Relaxed surfaces of Ti2CdC (P63/mmc)

Miller indices refer to the conventional cell with roughly a = 3.1 Å, c = 14.4 Å. A slab's termination, or an adsorbate's site, needn't be the most stable one. Unless it was free, the lattice is the bulk crystal's, which may come from another functional.

A (0001) slab (2 C, 2 Cd and 4 Ti atoms), relaxed in PBEsol with the first 3 atoms held:
8
Lattice="3.0625 0 0 -1.5313 2.6522 0 0 0 26.5651" pbc="T T F"
Cd 0 1.768 12.053
Ti 1.531 0.884 14.512
C 0 0 15.634
Ti 0 1.768 7.362
C 0 0 8.464
Ti 1.531 0.884 9.6
Ti 0 1.768 16.755
Cd 1.531 0.884 19.176
